Relaxed surfaces of NiNb2O6 (P42/mnm)

Miller indices refer to the conventional cell with roughly a = 4.7 Å, c = 9.2 Å. A slab's termination, or an adsorbate's site, needn't be the most stable one. Unless it was free, the lattice is the bulk crystal's, which may come from another functional.

A (100) slab (16 Nb, 8 Ni and 48 O atoms), relaxed in r2SCAN+U with the first 42 atoms held:
72
Lattice="4.7329 0 0 0 9.0985 0 0 0 33.2611" pbc="T T F"
O 1.466 0 11.615
O 1.409 2.968 11.672
O 1.409 6.13 11.672
O 3.775 1.581 12.123
O 3.775 7.518 12.123
O 3.832 4.549 12.18
Ni 0 0 13.081
Nb 0 3.016 13.081
Nb 0 6.083 13.081
O 0.958 1.581 14.039
O 0.901 4.549 13.982
O 0.958 7.518 14.039
O 3.267 0 14.547
O 3.324 2.968 14.489
O 3.324 6.13 14.489
Nb 2.366 1.533 15.447
Ni 2.366 4.549 15.447
Nb 2.366 7.565 15.447
O 1.466 0 16.348
O 1.409 2.968 16.405
O 1.409 6.13 16.405
O 3.775 1.581 16.856
O 3.832 4.549 16.913
O 3.775 7.518 16.856
Ni 0 0 17.814
Nb 0 3.016 17.814
Nb 0 6.083 17.814
O 0.901 4.549 18.715
O 0.958 1.581 18.772
O 0.958 7.518 18.772
O 3.324 2.968 19.222
O 3.324 6.13 19.222
O 3.267 0 19.279
Nb 2.366 1.533 20.18
Ni 2.366 4.549 20.18
Nb 2.366 7.565 20.18
O 1.466 0 21.081
O 1.409 2.968 21.138
O 1.409 6.13 21.138
O 3.775 1.581 21.589
O 3.832 4.549 21.646
O 3.775 7.518 21.589
O 4.254 1.604 7.323
O 4.254 7.495 7.323
O 4.004 4.549 7.354
Ni 0.07 0 8.398
Nb 4.605 3.022 8.366
Nb 4.605 6.077 8.366
O 1.111 4.549 9.06
O 1.111 1.609 9.264
O 1.111 7.49 9.264
O 3.372 2.99 9.772
O 3.372 6.109 9.772
O 3.328 0 9.85
Nb 2.34 1.514 10.721
Ni 2.339 4.549 10.679
Nb 2.34 7.585 10.721
Nb 4.706 3.036 22.54
Nb 4.706 6.063 22.54
Ni 4.706 0 22.582
O 0.962 4.549 23.411
O 1.006 1.559 23.489
O 1.006 7.539 23.489
O 3.477 2.94 23.997
O 3.477 6.158 23.997
O 3.477 0 24.201
Nb 2.239 1.527 24.895
Ni 2.437 4.549 24.863
Nb 2.239 7.571 24.895
O 1.637 0 25.907
O 1.887 2.945 25.938
O 1.887 6.153 25.938

A (110) slab (32 Nb, 16 Ni and 96 O atoms), relaxed in r2SCAN+U with the first 60 atoms held:
144
Lattice="9.0985 0 0 0 13.3867 0 0 0 27.5295" pbc="T T F"
Ni 0 0 12.091
Nb 3.016 0 12.091
Nb 6.083 0 12.091
O 2.968 1.992 12.091
O 6.13 1.992 12.091
O 0 2.073 12.091
Nb 1.533 3.347 12.091
Ni 4.549 3.347 12.091
Nb 7.565 3.347 12.091
O 0 4.621 12.091
O 2.968 4.701 12.091
O 6.13 4.701 12.091
Ni 0 6.693 12.091
Nb 3.016 6.693 12.091
Nb 6.083 6.693 12.091
O 2.968 8.685 12.091
O 6.13 8.685 12.091
O 0 8.766 12.091
Nb 1.533 10.04 12.091
Ni 4.549 10.04 12.091
Nb 7.565 10.04 12.091
O 0 11.314 12.091
O 2.968 11.395 12.091
O 6.13 11.395 12.091
O 1.581 0 13.446
O 4.549 0 13.365
O 7.518 0 13.446
O 1.581 6.693 13.446
O 4.549 6.693 13.365
O 7.518 6.693 13.446
O 1.581 3.347 14.083
O 7.518 3.347 14.083
O 1.581 10.04 14.083
O 7.518 10.04 14.083
O 4.549 3.347 14.164
O 4.549 10.04 14.164
Nb 1.533 0 15.438
Ni 4.549 0 15.438
Nb 7.565 0 15.438
O 0 1.274 15.438
O 2.968 1.355 15.438
O 6.13 1.355 15.438
Ni 0 3.347 15.438
Nb 3.016 3.347 15.438
Nb 6.083 3.347 15.438
O 2.968 5.339 15.438
O 6.13 5.339 15.438
O 0 5.419 15.438
Nb 1.533 6.693 15.438
Ni 4.549 6.693 15.438
Nb 7.565 6.693 15.438
O 0 7.967 15.438
O 2.968 8.048 15.438
O 6.13 8.048 15.438
Ni 0 10.04 15.438
Nb 3.016 10.04 15.438
Nb 6.083 10.04 15.438
O 2.968 12.032 15.438
O 6.13 12.032 15.438
O 0 12.113 15.438
O 4.549 3.347 7.427
O 4.549 10.04 7.427
O 1.561 3.346 7.502
O 7.537 3.346 7.502
O 1.561 10.039 7.502
O 7.537 10.039 7.502
O 0 1.23 8.561
O 2.95 1.268 8.557
O 6.149 1.268 8.557
Nb 3.001 3.347 8.56
Nb 6.097 3.347 8.56
O 2.949 5.424 8.559
O 6.149 5.424 8.559
O 0 5.463 8.562
O 0 7.924 8.561
O 2.95 7.962 8.557
O 6.149 7.962 8.557
Nb 3.001 10.04 8.56
Nb 6.097 10.04 8.56
O 2.949 12.117 8.559
O 6.149 12.117 8.559
O 0 12.156 8.562
Ni 0 3.347 8.729
Ni 0 10.04 8.729
Ni 4.549 0 8.806
Ni 4.549 6.693 8.806
Nb 1.542 0 8.874
Nb 7.556 0 8.874
Nb 1.542 6.694 8.874
Nb 7.556 6.694 8.874
O 4.549 3.345 10.017
O 4.549 10.038 10.017
O 1.603 3.346 10.148
O 7.495 3.346 10.148
O 1.603 10.039 10.148
O 7.495 10.039 10.148
O 1.52 0.001 10.726
O 7.579 0.001 10.726
O 1.52 6.695 10.726
O 7.579 6.695 10.726
O 4.549 0 10.807
O 4.549 6.694 10.807
O 4.549 3.346 16.722
O 4.549 10.04 16.722
O 1.519 3.346 16.803
O 7.579 3.346 16.803
O 1.519 10.039 16.803
O 7.579 10.039 16.803
O 1.603 0 17.381
O 7.495 0 17.381
O 1.603 6.693 17.381
O 7.495 6.693 17.381
O 4.549 0 17.513
O 4.549 6.693 17.513
Nb 1.542 3.346 18.656
Ni 4.549 3.347 18.723
Nb 7.556 3.346 18.656
Nb 1.542 10.04 18.656
Ni 4.549 10.04 18.723
Nb 7.556 10.04 18.656
Ni 0 0 18.8
Ni 0 6.694 18.8
Nb 3.001 0 18.969
Nb 6.097 0 18.969
O 0 2.116 18.968
O 2.95 2.077 18.971
O 6.149 2.077 18.971
O 0 4.577 18.967
O 2.949 4.615 18.97
O 6.149 4.615 18.97
Nb 3.001 6.693 18.969
Nb 6.097 6.693 18.969
O 0 8.809 18.968
O 2.95 8.771 18.971
O 6.149 8.771 18.971
O 0 11.27 18.967
O 2.949 11.309 18.97
O 6.149 11.309 18.97
O 1.561 -0.001 20.027
O 7.537 -0.001 20.027
O 1.561 6.692 20.027
O 7.537 6.692 20.027
O 4.549 6.692 20.102
O 4.549 13.385 20.102

A (111) slab (32 Nb, 16 Ni and 96 O atoms), relaxed in r2SCAN+U with the first 54 atoms held:
144
Lattice="10.2559 0 0 4.3683 12.6539 0 0 0 27.3437" pbc="T T F"
O 1.099 1.728 11.556
O 1.983 4.289 11.556
Nb 2.675 6.157 11.572
O 3.283 8.055 11.556
O 4.167 10.616 11.556
Nb 4.86 12.484 11.572
O 7.111 4.626 11.855
O 9.295 10.953 11.855
Ni 2.944 2.524 12.101
Ni 5.128 8.851 12.101
O 9.032 0.422 12.348
O 11.216 6.749 12.348
O 3.904 0.759 12.647
O 4.788 3.321 12.647
Nb 5.396 5.218 12.631
O 6.088 7.086 12.647
O 6.973 9.648 12.647
Nb 7.58 11.545 12.631
O 9.916 3.658 12.946
O 12.1 9.985 12.946
Nb 5.619 1.601 13.142
Nb 7.803 7.928 13.142
O 3.62 5.831 13.297
O 5.804 12.158 13.297
O 7.395 2.335 13.672
Ni 8.072 4.294 13.672
O 8.748 6.254 13.672
O 9.579 8.662 13.672
Ni 10.256 10.621 13.672
O 10.932 12.581 13.672
O 2.267 2.758 14.047
O 4.452 9.085 14.047
Nb 8.34 0.661 14.201
Nb 10.524 6.988 14.201
O 6.227 4.931 14.398
O 8.411 11.258 14.398
O 10.055 1.503 14.697
Nb 10.747 3.371 14.713
O 11.355 5.268 14.697
O 12.239 7.829 14.697
Nb 12.931 9.698 14.713
O 13.539 11.595 14.697
O 4.927 1.84 14.996
O 7.111 8.167 14.996
Ni 2.944 6.065 15.242
Ni 5.128 12.392 15.242
O 9.032 3.963 15.489
O 11.216 10.29 15.489
O 2.604 0.534 15.788
Nb 3.212 2.432 15.772
O 3.904 4.3 15.788
O 4.788 6.861 15.788
Nb 5.396 8.759 15.772
O 6.088 10.627 15.788
O 11.761 6.52 6.704
O 9.765 0.999 7.021
O 5.06 10.716 7.695
O 4.419 2.057 7.836
O 6.622 8.427 7.784
Nb 4.808 12.546 8.041
Nb 2.489 6.239 8.064
O 4.235 7.077 8.076
O 10.747 10.517 8.069
O 3.238 4.463 8.211
O 2.186 0.606 8.25
O 8.432 4.1 8.26
Ni 9.142 2.34 8.441
Nb 4.892 8.909 8.551
O 7.354 1.308 8.702
Nb 2.782 2.586 8.679
O 9.32 7.397 8.774
Ni 5.085 5.344 9.019
O 11.167 2.952 9.055
O 13.456 9.405 9.244
Ni 7.535 11.768 9.151
Nb 5.686 1.726 9.309
Nb 7.783 8.114 9.285
O 6.842 6.215 9.39
O 8.281 10.004 9.376
O 9.285 12.549 9.399
O 6.031 3.662 9.46
O 9.912 0.112 9.726
Nb 10.167 10.735 9.66
Nb 7.802 4.656 9.849
O 11.99 6.485 9.78
O 3.594 2.339 10.247
O 5.737 8.761 10.155
O 8.822 2.671 10.463
O 10.959 9.055 10.515
O 11.866 11.472 10.5
Ni 8.031 0.762 10.613
O 9.614 5.131 10.57
Ni 10.198 7.139 10.585
O 4.399 5.565 10.851
O 6.603 11.907 10.852
Nb 12.66 9.772 11.044
Nb 10.466 3.467 11.12
O 6.22 1.453 11.23
O 8.338 7.753 11.235
O 7.739 0.809 16.114
O 9.99 7.163 16.109
Nb 7.862 11.449 16.224
Nb 5.667 5.143 16.299
O 1.469 3.009 16.491
O 3.672 9.351 16.493
Ni 5.927 1.5 16.731
O 6.462 3.444 16.843
O 7.368 5.861 16.829
Ni 8.13 7.777 16.759
O 8.714 9.785 16.774
O 9.505 12.245 16.881
O 4.477 12.578 17.096
O 2.335 6.155 17.189
Nb 10.527 10.26 17.494
O 4.047 2.15 17.617
O 6.338 8.432 17.563
Nb 8.16 4.182 17.684
O 9.042 2.368 17.945
O 12.297 11.254 17.883
Nb 8.273 0.536 18.034
O 10.047 4.911 17.968
O 11.486 8.701 17.954
O 4.871 5.511 18.1
Nb 10.545 6.801 18.059
Ni 10.793 3.147 18.192
Ni 13.244 9.572 18.325
O 7.16 11.963 18.288
O 6.605 0.955 18.642
O 9.008 7.519 18.57
Nb 5.29 12.33 18.664
Nb 3.18 6.007 18.793
Ni 9.186 12.575 18.904
O 1.518 1.656 19.093
O 4.833 10.453 19.131
O 9.895 10.816 19.084
Nb 3.265 2.37 19.303
O 7.58 4.399 19.274
O 3.838 7.839 19.268
Nb 5.583 8.678 19.28
O 9.541 0.206 19.508
O 3.013 4.201 19.649
O 11.705 6.489 19.56
O 4.195 1.262 20.323
O 6.569 8.403 20.639

A (210) slab (24 Nb, 12 Ni and 72 O atoms), relaxed in r2SCAN+U with the first 48 atoms held:
108
Lattice="9.0985 0 0 0 10.5831 0 0 0 28.135" pbc="T T F"
O 0 0.15 11.649
O 2.968 0.227 11.623
O 6.13 0.227 11.623
O 1.581 5.921 11.825
O 7.518 5.921 11.825
O 4.549 5.947 11.901
Nb 1.533 9.525 12.052
Ni 4.549 9.525 12.052
Nb 7.565 9.525 12.052
O 4.549 2.519 12.202
O 1.581 2.545 12.279
O 7.518 2.545 12.279
O 2.968 8.24 12.48
O 6.13 8.24 12.48
O 0 8.316 12.454
Ni 0 6.35 13.11
Nb 3.016 6.35 13.11
Nb 6.083 6.35 13.11
O 2.968 4.46 13.74
O 6.13 4.46 13.74
O 0 4.383 13.765
O 1.581 10.155 13.941
O 7.518 10.155 13.941
O 4.549 10.18 14.018
Nb 1.533 3.175 14.168
Ni 4.549 3.175 14.168
Nb 7.565 3.175 14.168
O 4.549 6.753 14.318
O 1.581 6.778 14.395
O 7.518 6.778 14.395
O 2.968 1.89 14.597
O 6.13 1.89 14.597
O 0 1.966 14.571
Ni 0 0 15.227
Nb 3.016 0 15.227
Nb 6.083 0 15.227
O 0 8.617 15.882
O 2.968 8.693 15.856
O 6.13 8.693 15.856
O 1.581 3.805 16.058
O 4.549 3.83 16.135
O 7.518 3.805 16.058
Nb 1.533 7.408 16.285
Ni 4.549 7.408 16.285
Nb 7.565 7.408 16.285
O 4.549 0.403 16.435
O 1.581 0.428 16.512
O 7.518 0.428 16.512
O 2.918 1.999 7.072
O 6.18 1.999 7.072
O 0 2.235 7.324
O 4.549 8.004 7.648
Ni 4.549 1.01 7.811
O 1.567 7.969 7.761
O 7.531 7.969 7.761
Nb 1.535 1.187 7.88
Nb 7.563 1.187 7.88
O 0 10.393 7.914
O 2.96 10.328 8.148
O 6.139 10.328 8.148
Nb 3.012 8.471 8.689
Nb 6.087 8.471 8.689
Ni 0 8.536 8.813
O 2.972 6.345 9.37
O 6.127 6.345 9.37
O 0 6.38 9.443
O 1.57 1.693 9.717
O 7.528 1.693 9.717
O 4.549 1.708 9.784
Ni 4.549 5.239 10.012
Nb 1.554 5.35 10.05
Nb 7.545 5.35 10.05
O 4.549 8.795 10.128
O 2.924 3.948 10.248
O 6.174 3.948 10.248
O 0 4.015 10.167
O 1.596 8.897 10.249
O 7.502 8.897 10.249
Ni 0 2.123 10.993
Nb 3.028 2.065 11.018
Nb 6.071 2.065 11.018
O 0 6.23 16.684
O 2.988 6.182 16.705
O 6.111 6.182 16.705
Ni 0 4.289 17.333
Nb 3.004 4.375 17.462
Nb 6.094 4.375 17.462
O 0 2.283 18.137
O 1.611 8.127 18.12
O 7.488 8.127 18.12
Nb 1.532 1.08 18.246
Nb 7.567 1.08 18.246
O 2.953 2.286 18.198
O 6.145 2.286 18.198
Ni 4.549 1.058 18.346
O 4.549 7.989 18.293
O 1.577 4.629 18.53
O 7.521 4.629 18.53
O 4.549 4.644 18.583
O 0 10.546 19.016
O 2.922 10.525 19.124
O 6.176 10.525 19.124
Ni 0 8.447 19.392
Nb 3.001 8.629 19.533
Nb 6.098 8.629 19.533
O 1.629 8.286 20.62
O 7.47 8.286 20.62
O 4.549 8.648 20.691
